Relaxed point defects in Zn2SnSiAs4 (I-4)

Each is one defect in a periodic cell, named by the atoms that it adds and removes. Nearby atoms may have rearranged, and its site needn't be the most stable one. Unless it was free, the lattice is the bulk crystal's, which may come from another functional.

In in place of one Zn atom (As24InSi6Sn6Zn11, charge +1), loosely relaxed in r2SCAN:
48
Lattice="2.8663 -8.599 -5.6779 2.8663 8.599 -5.6779 8.599 -2.8663 5.6779" pbc="T T T"
Zn 5.73 -2.882 -8.519
As 7.295 -4.268 -7.2
As 4.178 -1.463 -7.208
As 9.911 -1.483 -7.202
As 7.362 1.398 -7.097
As 4.108 4.337 -7.097
Sn 5.766 -5.757 -5.717
Zn 8.597 -2.872 -5.671
Sn 5.705 -0.031 -5.655
As 4.358 -4.105 -4.265
As 12.839 -1.63 -4.272
As 7.189 -7.286 -4.167
As 9.992 -4.206 -4.179
As 7.207 -1.546 -4.168
As 4.284 1.542 -4.159
As 10.01 1.544 -4.156
As 7.194 4.189 -4.167
As 4.264 7.28 -4.165
In 2.864 -5.734 -2.857
Si 5.746 -8.623 -2.849
Zn 8.595 -5.744 -2.845
Si 11.428 -2.887 -2.83
Si 5.767 -2.847 -2.815
Zn 2.868 -0.007 -2.843
Zn 8.596 -0.002 -2.836
Si 5.745 2.867 -2.832
As 10.144 -7.143 -1.519
As 7.063 -4.332 -1.512
As 4.424 -1.397 -1.514
As 10.144 -1.406 -1.512
As 1.319 1.406 -1.525
As 7.05 1.397 -1.512
As 10.137 4.329 -1.52
Sn 8.558 -8.576 -0.042
Zn 5.773 -5.689 0.042
Zn 11.425 -5.706 -0.029
Sn 8.597 -2.863 0.002
Sn 2.893 -2.837 0.021
Zn 0.034 -0.028 -0.037
Zn 5.734 0.002 0.009
Zn 11.436 -0.046 0.045
Sn 8.595 2.858 -0.008
As 10.059 -4.411 1.508
As 7.139 -1.319 1.505
As 10.051 1.316 1.51
Si 8.585 -5.708 2.832
Zn 5.74 -2.866 2.83
Si 8.595 0 2.837

In in place of one Zn atom (As24InSi6Sn6Zn11, charge -1), loosely relaxed in r2SCAN:
48
Lattice="2.8663 -8.599 -5.6779 2.8663 8.599 -5.6779 8.599 -2.8663 5.6779" pbc="T T T"
Zn 5.756 -0.074 -11.281
Zn 5.718 -2.828 -8.468
In 5.805 2.587 -8.223
As 10.042 -1.602 -7.228
As 7.283 -4.207 -7.141
As 4.116 -1.498 -7.141
As 7.701 1.167 -7.125
As 4.141 4.272 -7.066
Sn 5.366 0.477 -5.878
Sn 5.733 -5.739 -5.714
Sn 11.485 -0.051 -5.702
Zn 2.845 -2.927 -5.634
Zn 8.468 -2.669 -5.644
Sn 5.776 5.709 -5.63
As 7.319 -7.286 -4.334
As 6.939 -1.323 -4.32
As 9.884 -4.111 -4.205
As 12.859 -1.68 -4.161
As 10.056 1.518 -4.185
As 7.193 4.077 -4.188
As 4.284 -4.23 -4.14
As 4.375 7.275 -4.115
As 4.049 1.595 -3.855
Zn 8.559 -0.047 -2.962
Si 6.043 -8.673 -2.929
Zn 8.566 -5.728 -2.882
Si 5.737 -2.794 -2.898
Zn 8.675 5.594 -2.868
Si 11.382 -2.941 -2.79
Si 11.48 2.821 -2.81
Si 5.665 2.871 -2.779
Zn 2.74 -0.058 -2.671
As 7.048 -4.279 -1.564
As 7.104 1.418 -1.576
As 10.105 -7.13 -1.515
As 4.409 -1.433 -1.498
As 10.131 -1.376 -1.512
As 10.19 4.275 -1.475
As 1.198 1.42 -1.442
Zn 5.836 -0.025 -0.109
Zn 5.83 -5.727 -0.036
Sn 8.617 -2.882 -0.014
Sn 8.512 2.916 0.009
Zn 11.392 -0.006 0.137
As 10.051 -4.443 1.537
As 7.136 -1.357 1.491
As 9.975 1.39 1.536
Si 8.548 0.008 2.85

In in place of one Zn atom (As24InSi6Sn6Zn11, charge +1), relaxed in HSE06:
48
Lattice="2.8663 -8.599 -5.6779 2.8663 8.599 -5.6779 8.599 -2.8663 5.6779" pbc="T T T"
Zn 5.728 -2.889 -8.526
As 7.294 -4.286 -7.202
As 4.189 -1.455 -7.205
As 9.906 -1.462 -7.199
As 7.353 1.372 -7.104
As 4.11 4.354 -7.098
Sn 5.765 -5.759 -5.715
Zn 8.602 -2.88 -5.673
Sn 5.7 -0.025 -5.645
As 4.371 -4.109 -4.256
As 12.828 -1.627 -4.269
As 7.186 -7.286 -4.177
As 10.017 -4.2 -4.173
As 7.194 -1.552 -4.173
As 4.29 1.548 -4.157
As 10.016 1.54 -4.157
As 7.182 4.19 -4.163
As 4.275 7.275 -4.159
Si 5.751 -8.619 -2.861
In 2.862 -5.737 -2.856
Zn 8.598 -5.739 -2.851
Si 11.438 -2.887 -2.82
Si 5.768 -2.845 -2.81
Zn 2.864 -0.002 -2.845
Zn 8.586 0.003 -2.836
Si 5.745 2.866 -2.836
As 10.148 -7.155 -1.526
As 7.064 -4.322 -1.51
As 4.419 -1.411 -1.515
As 10.137 -1.42 -1.517
As 1.315 1.418 -1.522
As 7.049 1.42 -1.509
As 10.137 4.307 -1.519
Sn 8.563 -8.568 -0.04
Zn 5.764 -5.696 0.037
Zn 11.431 -5.708 -0.028
Sn 8.594 -2.858 0.004
Sn 2.896 -2.832 0.031
Zn 0.033 -0.034 -0.035
Zn 5.744 -0.003 0.004
Zn 11.432 -0.044 0.039
Sn 8.596 2.862 -0.001
As 10.046 -4.407 1.503
As 7.154 -1.321 1.511
As 10.033 1.317 1.505
Si 8.585 -5.709 2.822
Zn 5.738 -2.863 2.834
Si 8.599 -0.001 2.834

In in place of one Zn atom (As24InSi6Sn6Zn11, atomic moments summing to 0.4 μB), relaxed in HSE06:
48
Lattice="2.8663 -8.599 -5.6779 2.8663 8.599 -5.6779 8.599 -2.8663 5.6779" pbc="T T T"
As 7.077 -1.297 -9.791
Zn 5.713 -2.905 -8.498
Si 8.585 -0.022 -8.511
In 5.704 2.863 -8.493
As 7.299 -4.305 -7.193
As 4.169 -1.48 -7.162
As 9.919 -1.443 -7.194
As 7.337 1.374 -7.072
As 4.137 4.406 -7.058
Sn 5.752 -5.782 -5.721
Zn 8.621 -2.87 -5.686
Zn 2.886 8.562 -5.693
Sn 5.69 -0.047 -5.617
Zn 2.853 2.848 -5.648
Zn 8.619 2.895 -5.626
As 4.359 -4.138 -4.252
As 7.156 -7.313 -4.173
As 10.007 -4.206 -4.166
As 12.83 -1.653 -4.24
As 7.209 -1.568 -4.173
As 4.281 1.549 -4.148
As 9.99 1.559 -4.132
As 7.179 4.132 -4.13
Zn 8.571 -5.75 -2.865
Zn 2.841 -0.005 -2.87
Si 11.439 -2.915 -2.802
Si 5.752 -2.836 -2.828
Zn 8.588 -0.007 -2.819
Si 5.753 2.825 -2.806
Si 11.435 2.888 -2.823
Zn 8.578 5.706 -2.829
As 10.139 -7.138 -1.551
As 4.437 -1.376 -1.586
As 7.035 -4.331 -1.52
As 10.147 -1.433 -1.504
As 1.29 1.402 -1.528
As 7.041 1.377 -1.464
As 10.123 4.308 -1.49
Sn 8.576 -8.548 -0.004
Zn 11.412 -5.732 -0.001
Sn 8.582 -2.882 -0.005
Zn 5.726 -0.037 0.024
Sn 8.587 2.847 0.016
Sn 2.95 -2.76 0.096
As 10.016 -4.425 1.509
As 7.137 -1.359 1.521
As 10.026 1.299 1.517
Si 8.571 -0.007 2.838

In in place of one Zn atom (As24InSi6Sn6Zn11, charge -1), relaxed in HSE06:
48
Lattice="2.8663 -8.599 -5.6779 2.8663 8.599 -5.6779 8.599 -2.8663 5.6779" pbc="T T T"
Zn 5.723 -2.823 -8.477
In 5.796 2.589 -8.227
As 10.038 -1.586 -7.217
As 7.281 -4.215 -7.137
As 4.131 -1.487 -7.137
As 7.682 1.142 -7.126
As 4.144 4.289 -7.072
Sn 5.357 0.487 -5.876
Sn 5.734 -5.739 -5.713
Zn 2.852 -2.924 -5.631
Zn 8.467 -2.671 -5.633
Sn 5.781 5.706 -5.628
Zn 2.89 8.521 -5.612
Zn 2.805 2.853 -5.545
As 7.316 -7.287 -4.346
As 6.913 -1.312 -4.334
As 9.91 -4.11 -4.204
As 12.847 -1.68 -4.164
As 10.055 1.509 -4.183
As 7.175 4.076 -4.179
As 4.299 -4.233 -4.135
As 4.398 7.281 -4.115
As 4.061 1.588 -3.845
Zn 8.545 -0.058 -2.957
Si 6.052 -8.666 -2.931
Zn 8.566 -5.723 -2.884
Si 5.745 -2.794 -2.904
Zn 8.669 5.605 -2.868
Si 11.392 -2.946 -2.782
Si 11.474 2.822 -2.82
Si 5.662 2.874 -2.77
Zn 2.737 -0.058 -2.66
As 7.047 -4.265 -1.558
As 7.11 1.438 -1.576
As 10.109 -7.14 -1.515
As 4.408 -1.459 -1.502
As 10.135 -1.394 -1.513
As 10.181 4.257 -1.477
As 1.196 1.439 -1.441
Zn 5.838 -0.03 -0.124
Sn 8.619 -8.643 -0.024
Zn 5.817 -5.738 -0.038
Sn 8.617 -2.878 -0.014
Sn 8.518 2.913 0.016
As 10.033 -4.436 1.535
As 7.149 -1.352 1.49
As 9.969 1.383 1.534
Si 8.549 0.01 2.848
